Relaxed point defects in SmIO5 (C2/c)

Each is one defect in a periodic cell, named by the atoms that it adds and removes. Nearby atoms may have rearranged, and its site needn't be the most stable one. Unless it was free, the lattice is the bulk crystal's, which may come from another functional.

One O vacancy (I10O49Sm10, charge +2), loosely relaxed in r2SCAN:
69
Lattice="3.2815 6.4733 -6.9053 -4.4891 9.7099 -0.0098 5.6967 6.4733 6.9249" pbc="T T T"
Sm 2.359 9.373 -5.178
O 2.613 6.919 -5.092
O 4.497 9.676 -4.481
O 0.118 12.896 -4.468
O 1.696 17.562 -3.666
O 1.776 4.581 -3.628
O 1.762 11.068 -3.642
I 1.632 6.435 -3.474
I 5.988 9.7 -3.474
I 1.587 12.923 -3.43
O 1.453 8.29 -3.262
O 1.46 14.778 -3.28
O 3.163 12.964 -2.567
O 3.129 6.479 -2.474
O -1.258 9.766 -2.463
O 4.963 9.195 -1.865
O 5.01 15.666 -1.87
Sm 0.77 3.403 -1.763
O 0.572 12.441 -1.838
O 0.567 5.929 -1.734
Sm 0.862 9.987 -1.716
Sm 5.277 13.193 -1.698
Sm 0.789 16.427 -1.692
O -1.757 13.048 -0.605
O 7.275 12.962 -0.645
O 2.773 16.347 -0.569
O 2.72 9.683 -0.507
O -0.15 8.145 -0.392
O 0.107 1.809 -0.202
O 4.544 11.515 -0.231
O 0.137 14.759 -0.181
O 4.72 18.022 -0.22
I 4.455 9.68 0.025
I -0.06 12.927 0.016
I 4.485 16.173 -0.018
I 0.245 6.442 0.099
O -0.412 4.757 0.189
O -0.215 11.079 0.173
O 4.283 14.34 0.204
O 4.357 20.771 0.172
O 4.372 7.838 0.252
O 6.203 16.028 0.521
O -2.82 9.595 0.61
O 6.181 9.649 0.568
O 1.634 12.806 0.642
O 1.897 6.399 0.657
O -0.622 6.972 1.728
Sm -0.87 9.484 1.732
Sm 3.631 12.661 1.707
Sm 3.648 19.128 1.692
Sm 3.863 6.181 1.848
O 3.898 10.186 1.866
O -0.651 13.402 1.859
O 3.984 16.662 1.86
O 1.302 9.59 2.448
O 1.454 16.065 2.471
O 5.743 12.849 2.605
O 3.035 7.834 3.29
O 3.093 14.288 3.346
I 2.813 9.684 3.449
I 2.946 16.152 3.477
O 2.597 5.075 3.622
O 2.6 11.542 3.634
O 2.707 18.001 3.644
O 4.322 9.783 4.444
O -0.262 12.97 4.419
Sm 1.759 13.189 5.058
O 1.83 15.673 5.06
I 1.195 16.145 6.884

One O vacancy (I10O49Sm10, charge +1, atomic moments summing to 0.8 μB), loosely relaxed in r2SCAN:
69
Lattice="3.2815 6.4733 -6.9053 -4.4891 9.7099 -0.0098 5.6967 6.4733 6.9249" pbc="T T T"
Sm 2.373 9.377 -5.192
O 2.64 6.92 -5.097
O 4.494 9.656 -4.452
O 0.075 12.89 -4.39
O 1.776 4.573 -3.667
O 1.714 17.565 -3.666
O 1.771 11.075 -3.65
I 1.616 6.426 -3.475
I 5.999 9.697 -3.478
I 1.608 12.929 -3.429
O 1.446 8.279 -3.261
O 1.451 14.783 -3.238
O 3.146 6.47 -2.515
O -1.29 9.764 -2.513
O 3.156 12.965 -2.502
O 0.58 5.939 -1.853
O 4.989 9.199 -1.858
O 5.041 15.67 -1.855
O 0.601 12.426 -1.808
Sm 0.799 3.434 -1.746
Sm 0.832 9.969 -1.714
Sm 5.275 13.196 -1.702
Sm 0.77 16.425 -1.71
O -1.727 13.036 -0.631
O 7.276 12.961 -0.636
O 2.778 16.375 -0.621
O 2.742 9.739 -0.537
O 0.128 1.793 -0.217
O 0.042 8.304 -0.234
O 4.583 11.527 -0.216
O 0.138 14.761 -0.188
O 4.735 18.025 -0.218
I 4.464 9.691 0.015
I -0.04 12.924 0.01
I 4.47 16.177 -0.023
I 4.477 22.616 -0.006
I 0.103 6.432 0.052
O -0.17 4.57 0.205
O 4.345 7.851 0.24
O -0.202 11.087 0.202
O 4.252 14.348 0.186
O 4.354 20.763 0.172
O 1.76 6.391 0.648
O -2.808 9.566 0.602
O 6.183 9.628 0.57
O 6.17 16.023 0.564
O 1.639 12.828 0.677
Sm -0.849 9.452 1.74
Sm 3.651 12.664 1.71
Sm 3.658 19.131 1.706
Sm 3.751 6.187 1.78
O -0.676 6.956 1.84
O -0.678 13.418 1.844
O 3.906 16.662 1.826
O 3.901 10.191 1.863
O 1.311 9.638 2.479
O 5.777 12.863 2.5
O 1.367 16.033 2.49
O 3.022 7.841 3.28
O 3.065 14.285 3.327
I 2.831 9.694 3.456
I 2.885 16.147 3.461
O 2.595 5.072 3.627
O 2.656 17.99 3.625
O 2.649 11.554 3.661
O 4.34 9.766 4.446
O -0.246 12.974 4.407
Sm 1.76 13.197 5.058
O 1.825 15.658 5.066

One Sm vacancy (I10O50Sm9, charge -3), loosely relaxed in r2SCAN:
69
Lattice="3.2815 6.4733 -6.9053 -4.4891 9.7099 -0.0098 5.6967 6.4733 6.9249" pbc="T T T"
I 3.257 6.472 -6.847
O 2.469 6.904 -5.159
O 4.522 9.636 -4.221
O 0.014 12.914 -4.233
O 1.814 4.595 -3.594
O 1.835 11.15 -3.633
O 1.863 17.555 -3.635
I 1.653 6.465 -3.467
I 1.675 12.94 -3.485
O 1.492 14.796 -3.264
O 1.361 8.204 -3.12
O 3.288 6.52 -2.664
O 3.303 13.101 -2.682
O -1.26 9.822 -2.645
Sm 0.865 9.953 -1.851
O 5.275 15.685 -1.774
Sm 0.822 16.444 -1.759
O 0.822 5.933 -1.74
O 5.351 9.192 -1.665
O 0.851 12.469 -1.712
Sm 5.329 13.224 -1.721
Sm 0.766 3.497 -1.597
O -1.638 6.63 -0.829
O 2.872 9.783 -0.769
O -1.596 13.073 -0.805
O 2.864 16.265 -0.765
O 7.334 13.008 -0.742
O 0.295 1.72 -0.326
O 0.181 8.323 -0.219
O 4.67 11.544 -0.206
O 0.227 14.795 -0.196
O 4.581 18.062 -0.181
I -0.003 6.467 -0.031
I 4.499 9.704 0.01
I 0.027 12.947 -0.019
I 4.491 16.193 0.041
O -0.202 4.686 0.19
O 4.327 7.863 0.221
O -0.174 11.105 0.159
O 4.274 14.323 0.174
O 4.275 20.79 0.205
O 1.64 6.443 0.77
O -2.874 9.517 0.813
O 1.642 12.834 0.797
O 6.078 16.126 0.798
O 6.099 9.633 0.85
Sm 3.644 6.193 1.718
O -0.823 7.021 1.707
Sm -0.829 9.449 1.69
O 3.667 10.236 1.731
Sm 3.704 12.701 1.736
O -0.772 13.46 1.703
O 3.59 16.704 1.768
Sm 3.671 19.158 1.789
O 1.239 9.626 2.617
O 5.728 12.769 2.639
O 1.181 16.076 2.707
O 3.037 7.877 3.241
O 3.027 14.345 3.248
I 2.829 3.239 3.437
I 2.838 9.716 3.455
I 2.807 16.183 3.502
O 2.651 11.559 3.65
O 2.727 5.112 3.663
O 2.615 18.023 3.696
O 4.46 9.814 4.238
O -0.028 13.032 4.219
Sm 2.01 13.205 5.21
O 2.009 15.603 5.189

One Sm vacancy (I10O50Sm9, charge -2, atomic moments summing to 0.9 μB), loosely relaxed in r2SCAN:
69
Lattice="3.2815 6.4733 -6.9053 -4.4891 9.7099 -0.0098 5.6967 6.4733 6.9249" pbc="T T T"
I 3.262 6.47 -6.843
O 2.471 6.904 -5.157
O 4.505 9.634 -4.222
O 0.021 12.905 -4.234
O 1.852 11.155 -3.655
O 1.83 17.567 -3.653
O 1.819 4.595 -3.592
I 1.65 6.46 -3.471
I 1.679 12.948 -3.485
O 1.492 14.797 -3.262
O 1.358 8.202 -3.131
O 3.277 6.522 -2.655
O -1.251 9.828 -2.652
O 3.305 13.101 -2.68
Sm 0.866 9.955 -1.853
O 5.273 15.684 -1.759
O 0.814 5.926 -1.735
O 5.347 9.196 -1.679
O 0.86 12.469 -1.72
Sm 5.34 13.229 -1.707
Sm 0.803 16.447 -1.749
Sm 0.766 3.483 -1.604
O -1.636 6.615 -0.819
O 2.871 9.783 -0.778
O -1.594 13.074 -0.811
O 2.865 16.274 -0.771
O 7.342 13.005 -0.747
O 0.298 1.722 -0.31
O 0.186 8.315 -0.224
O 4.66 11.55 -0.204
O 0.226 14.795 -0.192
O 4.608 18.058 -0.178
I 0.002 6.465 -0.029
I 4.494 9.71 0.009
I 0.025 12.946 -0.023
I 4.484 16.199 0.037
O -0.208 4.681 0.209
O 4.324 7.868 0.216
O -0.171 11.104 0.15
O 4.291 14.338 0.194
O 4.282 20.787 0.202
O 1.639 6.426 0.773
O -2.871 9.511 0.817
O 6.099 9.638 0.835
O 1.636 12.839 0.799
O 6.089 16.128 0.796
Sm 3.661 6.203 1.72
O -0.817 7.025 1.709
Sm -0.821 9.451 1.677
O 3.661 10.23 1.732
Sm 3.692 12.691 1.746
O -0.79 13.46 1.707
O 3.602 16.705 1.758
Sm 3.658 19.166 1.787
O 1.229 9.629 2.632
O 5.725 12.76 2.641
O 1.19 16.07 2.705
O 3.027 7.874 3.247
O 3.037 14.345 3.255
I 2.83 3.242 3.439
I 2.835 9.716 3.459
I 2.814 16.183 3.503
O 2.695 5.103 3.657
O 2.649 11.558 3.655
O 2.618 18.023 3.687
O 4.455 9.809 4.245
O -0.033 13.034 4.218
Sm 2.019 13.217 5.203
O 2.018 15.609 5.192

One I vacancy (I9O50Sm10, charge -7), loosely relaxed in r2SCAN:
69
Lattice="3.2815 6.4733 -6.9053 -4.4891 9.7099 -0.0098 5.6967 6.4733 6.9249" pbc="T T T"
Sm 2.485 8.788 -5.658
O 2.666 6.618 -4.881
O 0.091 12.785 -4.141
O 4.417 9.818 -3.944
O 1.585 17.537 -3.726
O 1.909 11.053 -3.61
O 1.891 4.529 -3.457
I 1.715 6.364 -3.38
I 1.765 12.883 -3.435
O 1.401 8.202 -3.196
O 1.483 14.757 -3.247
O -1.254 9.939 -2.72
O 3.388 13.063 -2.655
O 3.207 6.549 -2.314
Sm 0.809 9.924 -1.834
O 0.793 5.809 -1.684
O 5.219 15.722 -1.736
Sm 0.844 16.432 -1.724
Sm 0.787 3.231 -1.611
O 1.049 12.394 -1.614
O 5.539 9.203 -1.547
Sm 5.746 13.299 -1.462
O -1.397 13.177 -1.137
O -1.602 6.344 -0.888
O 2.954 9.88 -0.919
O 2.852 16.296 -0.745
O 7.268 14.199 -0.455
O 0.152 8.224 -0.284
O 4.649 18.104 -0.281
O 4.763 11.57 -0.103
O 0.312 14.777 -0.143
O 3.488 20.541 -0.142
I -0.017 6.353 -0.029
I 0.006 12.931 -0.04
I 4.506 16.301 0.037
O 0.997 2.107 0.137
I 4.485 9.723 0.05
O -0.277 11.084 0.11
O 4.183 7.877 0.154
O -0.156 4.55 0.289
O 4.332 14.431 0.293
O -2.792 8.436 0.467
O 1.638 6.363 0.752
O 1.535 12.77 0.932
O 6.093 16.309 0.893
O 5.888 9.482 1.147
Sm -1.273 9.352 1.462
O 3.443 10.262 1.625
O -1.05 13.451 1.555
Sm 3.707 19.432 1.614
Sm 3.648 6.223 1.732
O -0.729 6.933 1.745
O 3.699 16.848 1.691
Sm 3.683 12.731 1.842
O 1.283 16.108 2.326
O 1.101 9.599 2.666
O 5.747 12.715 2.727
O 3.089 14.453 3.203
O 3.003 7.899 3.252
I 2.724 9.772 3.445
I 2.777 16.292 3.389
I -1.641 12.945 3.451
O 2.603 18.127 3.465
O 2.587 11.604 3.623
O 2.904 5.116 3.733
O 0.073 12.836 3.95
O 4.398 9.864 4.154
O 1.831 16.033 4.891
Sm 2 13.854 5.654

One I vacancy (I9O50Sm10, charge -6, atomic moments summing to 0.9 μB), loosely relaxed in r2SCAN:
69
Lattice="3.2815 6.4733 -6.9053 -4.4891 9.7099 -0.0098 5.6967 6.4733 6.9249" pbc="T T T"
O -0.342 14.367 -6.413
Sm 2.521 9.199 -5.295
O 2.885 6.846 -4.832
O -0.086 12.618 -4.131
O 4.388 9.972 -3.877
O 1.452 17.562 -3.77
O 1.869 11.079 -3.659
O 2.011 4.61 -3.585
I 1.614 12.946 -3.589
I 1.788 6.411 -3.381
I 6.114 9.712 -3.429
O 1.13 14.784 -3.437
O 1.477 8.269 -3.225
O -1.142 9.852 -2.863
O 3.198 13.237 -2.849
O 3.217 6.608 -2.248
O 0.779 5.802 -1.756
Sm 0.829 9.965 -1.774
Sm 0.895 16.352 -1.72
O 5.558 9.16 -1.578
O 0.922 12.411 -1.633
O 5.572 15.787 -1.539
Sm 0.66 2.964 -1.426
Sm 6.678 13.026 -1.12
O -1.642 6.414 -1.025
O -1.551 13.192 -1.001
O 2.993 9.887 -0.921
O 2.982 16.152 -0.897
O 0.135 8.212 -0.442
O 3.364 20.896 -0.436
O 4.61 18.072 -0.276
O 4.86 11.571 -0.154
I -0.075 6.414 -0.106
O 0.275 14.753 -0.101
I 4.522 9.728 0.043
I -0.047 12.892 -0.038
I 4.549 16.222 0.045
O -0.428 11.057 0.138
O -0.223 4.576 0.202
O 4.247 7.875 0.197
O 4.476 14.379 0.332
O 1.185 1.977 0.562
O 1.51 6.391 0.827
O 1.503 12.693 0.914
O 6.023 9.502 1.021
O 6.043 16.334 1.053
Sm -2.553 9.837 1.192
O -1.106 6.928 1.495
Sm 3.746 19.481 1.517
O 3.555 10.242 1.622
O 3.507 16.775 1.599
O -1.05 13.476 1.651
Sm 3.587 6.256 1.766
Sm 3.718 12.683 1.766
O 5.93 12.814 2.521
O 1.191 16.046 2.605
O 1.281 9.483 2.818
O 3.06 14.373 3.192
I 2.839 16.242 3.415
O 3.26 7.853 3.463
I 2.872 9.721 3.558
O 2.68 11.599 3.642
O 2.658 18.071 3.561
O 3.009 5.09 3.832
O 0.059 12.691 3.968
O 4.594 9.983 4.072
O 2.121 15.91 5.082
Sm 1.932 13.463 5.255
O 4.581 8.194 6.419

One interstitial Sm atom (I10O50Sm11, charge +3), loosely relaxed in r2SCAN:
71
Lattice="3.2815 6.4733 -6.9053 -4.4891 9.7099 -0.0098 5.6967 6.4733 6.9249" pbc="T T T"
Sm 0.748 11.918 -5.974
Sm 2.612 9.238 -5.136
O 2.805 6.827 -5.025
O 4.631 9.742 -4.521
O 0.03 13.09 -4.174
O 1.705 11.183 -3.821
O 1.682 4.58 -3.639
O 1.725 17.582 -3.649
I 1.688 6.435 -3.448
I 6.073 9.72 -3.437
I 1.685 13.044 -3.3
O 1.629 8.301 -3.219
O 1.636 14.868 -3.143
O -1.308 9.762 -2.55
O 3.313 12.909 -2.587
O 3.19 6.351 -2.47
O 4.876 9.253 -1.926
O 0.674 5.941 -1.778
Sm 0.785 10.01 -1.771
O 5.106 15.642 -1.798
O 0.764 12.459 -1.742
Sm 5.429 13.173 -1.667
Sm 0.764 16.496 -1.683
Sm 0.857 3.443 -1.647
O -1.64 6.657 -0.771
O 2.665 9.903 -0.558
O -1.643 13.036 -0.584
O 2.74 16.212 -0.577
O 7.329 12.759 -0.454
O 4.612 17.991 -0.317
O 0.103 1.738 -0.21
O 0.249 8.357 -0.219
O 4.614 11.549 -0.2
O 0.178 14.795 -0.162
I 0.102 6.552 -0.06
I -4.4 9.59 -0.01
I 4.371 9.722 -0.049
I 4.434 16.108 -0.041
I 0.038 12.968 0.093
O 4.188 7.896 0.175
O -0.107 11.125 0.217
O 4.394 14.309 0.243
O 4.575 20.646 0.218
O -0.332 4.72 0.273
O 6.12 9.549 0.402
O -2.69 9.612 0.538
O 6.187 16.134 0.635
O 1.687 6.335 0.717
O 1.726 12.889 0.715
O -0.834 7.018 1.715
Sm -0.747 9.515 1.748
Sm 3.715 12.645 1.733
Sm 3.32 19.231 1.686
Sm 3.712 6.215 1.759
O 3.93 16.777 1.795
O 3.97 10.168 1.86
O -0.548 13.437 1.917
O 1.369 16.218 2.424
O 1.382 9.571 2.514
O 5.846 12.995 2.552
O 3.017 14.373 3.184
O 3.136 7.846 3.349
I 2.865 16.217 3.422
I 2.908 9.691 3.464
O 2.663 11.543 3.615
O 2.694 5.093 3.663
O 2.685 18.059 3.665
O 4.392 9.836 4.484
O -0.24 12.933 4.523
Sm 1.896 13.262 4.935
O 1.778 15.693 5.022

One interstitial Sm atom (I10O50Sm11, charge +2, atomic moments summing to 0.9 μB), loosely relaxed in r2SCAN:
71
Lattice="3.2815 6.4733 -6.9053 -4.4891 9.7099 -0.0098 5.6967 6.4733 6.9249" pbc="T T T"
Sm 0.833 11.856 -5.915
Sm 2.645 9.237 -5.101
O 2.802 6.816 -5.031
O 4.666 9.73 -4.492
O -0.086 13.049 -4.262
O 1.685 11.01 -3.81
O 1.692 4.566 -3.624
O 1.774 17.59 -3.641
I 1.672 6.422 -3.457
I 6.116 9.723 -3.417
O 1.6 8.275 -3.237
I 1.664 13.067 -3.232
O 1.595 14.931 -3.162
O 3.183 6.364 -2.48
O -1.324 9.764 -2.537
O 3.24 12.952 -2.333
O 4.94 9.25 -1.899
O 0.639 5.947 -1.836
Sm 0.8 10.021 -1.801
O 5.089 15.654 -1.801
O 0.604 12.487 -1.74
Sm 5.404 13.188 -1.665
Sm 0.764 16.496 -1.684
Sm 0.844 3.463 -1.635
O -1.644 6.607 -0.793
O 2.703 9.894 -0.587
O 2.746 16.268 -0.584
O 7.319 12.86 -0.482
O -1.701 13.051 -0.487
O 0.25 8.376 -0.322
O 4.665 17.993 -0.277
O 0.14 1.751 -0.201
O 4.635 11.554 -0.18
O 0.17 14.792 -0.156
I 0.121 6.574 -0.092
I -4.415 9.608 -0.022
I 4.398 9.727 -0.033
I 4.434 16.115 -0.034
I 0.011 12.964 0.104
O -0.248 4.705 0.237
O 4.224 7.904 0.193
O -0.125 11.122 0.236
O 4.347 14.317 0.239
O 4.497 20.689 0.181
O -2.705 9.578 0.53
O 6.132 9.575 0.466
O 1.768 6.369 0.568
O 6.188 16.086 0.614
O 1.718 12.875 0.681
O -0.691 7.008 1.599
Sm 3.693 6.222 1.746
Sm -0.758 9.477 1.714
Sm 3.699 12.654 1.727
Sm 3.4 19.224 1.721
O 3.931 16.757 1.803
O 3.929 10.185 1.858
O -0.517 13.449 1.945
O 1.359 16.192 2.426
O 1.362 9.564 2.512
O 5.855 12.949 2.497
O 3.019 14.365 3.196
O 3.117 7.851 3.337
I 2.858 16.212 3.424
I 2.888 9.695 3.46
O 2.637 11.545 3.609
O 2.694 5.098 3.671
O 2.66 18.05 3.67
O 4.376 9.836 4.474
O -0.201 12.966 4.543
Sm 1.949 13.26 4.982
O 1.779 15.688 5.016

O in place of one Sm atom (I10O51Sm9, charge -1), loosely relaxed in r2SCAN:
70
Lattice="3.2815 6.4733 -6.9053 -4.4891 9.7099 -0.0098 5.6967 6.4733 6.9249" pbc="T T T"
I -1.188 16.159 -6.84
O 0.614 9.809 -5.634
O 1.288 8.782 -5.273
O 2.86 6.692 -4.962
O 0.107 12.831 -4.33
O 4.539 9.737 -4.206
O 1.061 8.361 -3.708
O 1.961 11.18 -3.557
O 1.776 17.552 -3.648
I 1.616 6.401 -3.535
I 1.709 12.973 -3.467
O 2.003 4.594 -3.422
O 1.381 14.818 -3.299
O -1.281 9.81 -2.591
O 3.263 13.232 -2.547
O 2.957 6.942 -2.441
O 0.472 6.114 -1.982
Sm 0.877 10.032 -1.823
Sm 0.72 16.463 -1.793
O 0.77 12.473 -1.749
Sm 5.354 13.171 -1.676
O 5.383 9.19 -1.636
Sm 0.782 3.484 -1.537
O 5.502 15.669 -1.537
O 2.881 9.74 -0.81
O 2.866 16.236 -0.813
O -1.717 6.78 -0.651
O -1.621 13.005 -0.726
O 7.292 13 -0.522
O 0.236 1.732 -0.257
O 0.248 8.368 -0.213
O 4.619 11.528 -0.177
O 0.166 14.811 -0.25
O 4.771 17.983 -0.098
I -0.023 6.529 -0.048
I 4.494 9.684 0.016
I 0.039 12.964 -0.014
O -0.28 4.74 0.093
I 4.424 16.165 0.05
O 4.338 7.846 0.224
O -0.064 11.116 0.2
O 4.319 20.763 0.21
O 4.424 14.333 0.342
O 1.693 6.356 0.543
O -2.757 9.519 0.635
O 1.698 12.936 0.723
O 6.073 9.638 0.909
Sm 3.638 6.194 1.714
Sm -0.798 9.479 1.708
O 3.529 10.187 1.717
O -0.705 13.468 1.733
O -0.627 7.044 1.793
Sm 3.654 12.642 1.777
O 3.655 16.705 1.776
Sm 3.688 19.181 1.827
O 5.896 12.539 2.319
O 1.232 16.062 2.614
O 1.177 9.672 2.897
O 2.978 7.849 3.28
O 3.059 14.329 3.286
I 2.848 3.245 3.45
I 2.878 9.696 3.499
I 2.795 16.175 3.522
O 2.813 5.121 3.712
O 2.774 11.547 3.734
O 2.625 18.018 3.699
O 4.551 9.722 4.164
O -0.009 12.943 4.234
O 1.869 15.622 5.125
Sm 2.019 13.211 5.214

O in place of one Sm atom (I10O51Sm9, charge -3, atomic moments summing to 1.7 μB), loosely relaxed in r2SCAN:
70
Lattice="3.2815 6.4733 -6.9053 -4.4891 9.7099 -0.0098 5.6967 6.4733 6.9249" pbc="T T T"
I -1.191 16.182 -6.832
O 1.653 9.644 -5.436
O 2.77 6.788 -4.998
O 0.06 12.845 -4.212
O 4.458 9.663 -4.142
O 1.811 17.564 -3.666
O 1.834 4.605 -3.547
I 1.637 6.466 -3.461
O 1.952 11.202 -3.536
I 1.716 12.988 -3.461
O 1.433 14.834 -3.287
O 1.306 8.218 -3.157
O 3.335 13.246 -2.676
O 3.162 6.557 -2.472
O -1.3 9.874 -2.516
O 0.645 5.953 -1.823
Sm 0.881 9.98 -1.831
O 5.311 15.692 -1.848
Sm 0.748 16.478 -1.786
O 0.943 12.51 -1.662
Sm 5.363 13.242 -1.715
Sm 0.782 3.499 -1.6
O 5.414 9.201 -1.648
O -1.552 13.08 -0.901
O 2.896 9.755 -0.78
O -1.698 6.63 -0.734
O 2.788 16.281 -0.748
O 7.319 13.036 -0.598
O 0.311 1.74 -0.27
O 0.165 8.337 -0.246
O 4.668 11.546 -0.238
O 0.231 14.813 -0.199
O 4.493 18.172 -0.177
I -0.017 6.491 -0.043
I 4.527 9.716 0.007
I 0.024 12.968 -0.022
I 4.403 16.223 -0.001
O -0.165 11.126 0.147
O 4.238 14.264 0.133
O -0.179 4.703 0.182
O 4.365 7.877 0.232
O 4.302 20.805 0.221
O 1.666 6.46 0.666
O -2.771 9.504 0.674
O 6.117 9.664 0.866
O 1.58 12.867 0.9
O 6.796 15.154 0.975
O -0.914 13.469 1.636
Sm 3.663 6.205 1.705
O -0.765 7.044 1.736
Sm -0.796 9.474 1.685
O 3.694 10.259 1.713
Sm 3.695 12.728 1.714
Sm 3.679 19.187 1.814
O 3.716 16.712 1.883
O 5.822 12.771 2.468
O 1.282 9.634 2.552
O 1.245 16.034 2.621
O 3.088 7.88 3.199
O 3.105 14.361 3.291
I 2.808 3.253 3.421
I 2.865 9.721 3.431
I 2.817 16.197 3.524
O 2.675 11.562 3.646
O 2.738 5.127 3.661
O 2.563 18.031 3.704
O -0.01 13.022 4.112
O 4.49 9.821 4.224
O 1.887 15.622 5.139
Sm 1.986 13.214 5.204

O in place of one Sm atom (I10O51Sm9, charge -2, atomic moments summing to 0.9 μB), loosely relaxed in r2SCAN:
70
Lattice="3.2815 6.4733 -6.9053 -4.4891 9.7099 -0.0098 5.6967 6.4733 6.9249" pbc="T T T"
I 3.281 6.483 -6.824
O 1.799 10.386 -5.752
O 2.71 6.861 -5.027
O 0.072 12.834 -4.241
O 4.455 9.668 -4.129
O 1.79 17.545 -3.658
O 1.864 4.622 -3.567
I 1.629 6.481 -3.49
I 6.086 9.707 -3.469
O 1.931 11.172 -3.52
I 1.7 12.97 -3.438
O 1.434 14.816 -3.282
O 1.251 8.231 -3.22
O 3.31 13.202 -2.64
O 3.128 6.602 -2.472
O -1.317 9.869 -2.472
O 0.609 5.914 -1.782
Sm 0.881 9.966 -1.817
O 5.27 15.66 -1.836
Sm 0.734 16.462 -1.772
Sm 0.819 3.44 -1.686
O 0.902 12.49 -1.675
Sm 5.356 13.207 -1.708
O 5.402 9.18 -1.635
O -1.568 13.055 -0.887
O 2.882 9.733 -0.759
O 2.768 16.239 -0.706
O -1.713 6.421 -0.638
O 7.3 13.115 -0.574
O 0.344 1.747 -0.263
O 0.099 8.312 -0.271
O 4.662 11.522 -0.216
O 0.203 14.796 -0.203
O 4.527 18.125 -0.163
I -0.009 6.492 -0.035
I 4.518 9.692 0.021
I 0.009 12.952 -0.012
I 4.394 16.183 0.01
O 4.349 7.852 0.241
O -0.165 11.111 0.163
O 4.291 14.252 0.183
O 4.244 20.815 0.206
O 0 4.606 0.277
O 1.672 6.439 0.641
O -2.801 9.464 0.69
O 6.983 15.885 0.665
O 6.11 9.629 0.878
O 1.589 12.867 0.87
Sm 3.692 6.181 1.73
Sm -0.813 9.47 1.699
O 3.692 10.229 1.741
Sm 3.672 12.682 1.732
O -0.899 13.451 1.655
O -0.722 7 1.751
Sm 3.678 19.169 1.794
O 3.772 16.672 1.901
O 5.801 12.731 2.482
O 1.268 9.603 2.558
O 1.282 15.994 2.591
O 3.076 7.854 3.217
O 3.125 14.324 3.333
I 2.846 9.695 3.446
I 2.829 16.164 3.531
O 2.76 5.108 3.679
O 2.654 11.537 3.662
O 2.565 18.006 3.664
O -0.014 12.981 4.136
O 4.46 9.798 4.272
O 1.862 15.613 5.129
Sm 1.967 13.2 5.209

O in place of one Sm atom (I10O51Sm9, charge -4, atomic moments summing to 0.9 μB), loosely relaxed in r2SCAN:
70
Lattice="3.2815 6.4733 -6.9053 -4.4891 9.7099 -0.0098 5.6967 6.4733 6.9249" pbc="T T T"
I 3.28 6.482 -6.804
O 1.844 9.595 -5.062
O 2.731 6.777 -4.991
O -0.025 13.045 -4.285
O 4.456 9.765 -4.096
O 1.584 10.507 -4.01
O 1.749 17.58 -3.701
O 1.796 4.546 -3.544
I 1.736 13.029 -3.549
I 1.667 6.396 -3.426
O 1.525 14.864 -3.3
O 1.372 8.104 -2.985
O 3.485 13.3 -2.814
O 3.246 6.422 -2.513
O -1.322 9.842 -2.533
O 0.741 5.873 -1.774
Sm 0.837 9.933 -1.846
Sm 0.795 16.46 -1.775
Sm 5.361 13.275 -1.735
Sm 0.772 3.479 -1.556
O 5.457 9.201 -1.641
O 0.946 12.472 -1.597
O -1.625 6.742 -0.926
O 2.928 9.826 -0.893
O -1.558 13.101 -0.851
O 2.87 16.335 -0.796
O 7.318 13.132 -0.576
O 0.263 8.357 -0.272
O 0.338 1.755 -0.196
O 4.705 11.562 -0.238
O 0.278 14.802 -0.177
O 4.593 18.191 -0.152
I -0.024 6.51 -0.083
I 4.512 9.731 -0.021
I 0.047 12.945 -0.014
I 4.46 16.237 0.026
O 4.238 14.282 0.137
O -0.323 4.738 0.159
O 4.295 7.888 0.181
O -0.203 11.112 0.182
O 4.227 20.819 0.178
O 1.628 6.389 0.696
O -2.793 9.457 0.681
O 6.064 9.63 0.894
O 1.573 12.833 0.97
O 6.469 15.42 1.489
O -0.814 7.126 1.567
O 3.595 10.27 1.642
Sm 3.641 6.205 1.683
Sm -0.779 9.504 1.67
Sm 3.725 12.736 1.712
O -0.911 13.475 1.655
Sm 3.69 19.18 1.808
O 3.65 16.729 1.851
O 5.818 12.76 2.542
O 1.252 9.67 2.639
O 1.207 16.068 2.624
O 3.091 7.902 3.155
O 3.058 14.372 3.254
I 2.827 3.268 3.423
I 2.889 9.738 3.421
I 2.789 16.201 3.511
O 2.721 11.579 3.647
O 2.834 5.135 3.699
O 2.569 18.029 3.728
O 4.565 9.833 4.104
O 0.012 12.951 4.11
O 2.176 9.251 5.1
O 1.87 15.64 5.13
Sm 1.989 13.229 5.195
